Relaxed structures from a DFT study of the aqueous cleavage of the B-F bond of [B(OH)3-F]⁻ by OH⁻; 3 further explicit waters

They can include metastable forms and fragments. Learned potentials proposed many of the starting structures.

The reactants' complex (1 B, 1 F, 10 H and 7 O atoms, charge -2, singlet), relaxed in B3LYP-D4 in a continuum of water:
19
pbc="F F F"
O 1.143 1.609 0.147
B 1.3 0.621 1.223
O 1.733 -0.653 0.721
O 2.209 1.144 2.238
F -0.049 0.461 1.873
O -0.01 0.594 -2.16
O 0.029 -1.785 -1.078
O -1.862 -1.231 0.612
O -2.656 0.723 -1.251
H 0.783 2.44 0.485
H 1.11 -1.065 0.063
H 2.347 0.491 2.937
H 0.41 1.053 -1.395
H 0.267 -2.644 -1.453
H 0.025 -0.374 -1.868
H -1.329 -0.641 1.181
H -1.171 -1.562 -0.056
H -2.518 0.042 -0.553
H -1.762 0.776 -1.664

The products' complex (1 B, 1 F, 10 H and 7 O atoms, charge -2, singlet), relaxed in B3LYP-D4 in a continuum of water:
19
pbc="F F F"
O 1.924 2.333 -0.529
B 0.985 1.22 -0.265
O -0.372 1.706 0.082
O 0.895 0.405 -1.488
F -1.826 -2.319 0.377
O -0.001 -2.214 -1.516
O -0.129 -1.457 2.191
O 1.455 0.368 0.851
O -2.625 0.123 -0.19
H 1.994 2.91 0.244
H -0.366 2.205 0.912
H -1.81 0.666 -0.078
H -0.697 -2.274 -0.81
H -0.776 -1.799 1.52
H 0.432 -0.817 1.694
H 2.37 0.089 0.709
H 0.298 -1.275 -1.493
H 0.592 0.935 -2.239
H -2.344 -0.805 0.027

An intermediate (1 B, 1 F, 10 H and 7 O atoms, charge -2, singlet), relaxed in B3LYP-D4 in a continuum of water:
19
pbc="F F F"
O 0.558 -1.674 -0.976
B 1.039 -1.134 0.211
O 1.76 -2.087 0.963
O 0.858 0.125 0.626
F -0.794 -0.134 -2.597
O 0.552 1.838 -1.44
O -2.984 0.126 -1.304
O 2.005 0.804 2.886
O -1.761 0.619 1.189
H 0.048 -1.042 -1.55
H 2.092 -1.695 1.783
H 0.715 1.279 -0.633
H 0.027 1.211 -1.995
H -2.144 -0.002 -1.843
H -3.421 -0.738 -1.306
H 1.579 0.548 2.006
H 2.904 1.077 2.655
H -2.225 0.443 0.34
H -0.807 0.437 0.985

An intermediate (1 B, 1 F, 10 H and 7 O atoms, charge -2, singlet), relaxed in B3LYP-D4 in a continuum of water:
19
pbc="F F F"
O -2.515 -1.976 1.301
B -1.391 -1.548 0.603
O -0.16 -1.955 0.996
O -1.673 -0.715 -0.456
F 0.445 2.624 -0.853
O 0.395 0.195 -1.88
O 1.885 -0.995 -0.09
O 2.25 1.537 0.773
O -1.777 2.094 0.408
H -2.279 -2.546 2.048
H 0.693 -1.572 0.506
H -0.888 -0.417 -1
H 0.42 1.138 -1.565
H 1.06 -0.279 -1.286
H 2.568 -1.639 -0.323
H 2.197 0.584 0.487
H 1.593 1.993 0.188
H -1.895 1.148 0.204
H -0.929 2.329 -0.062
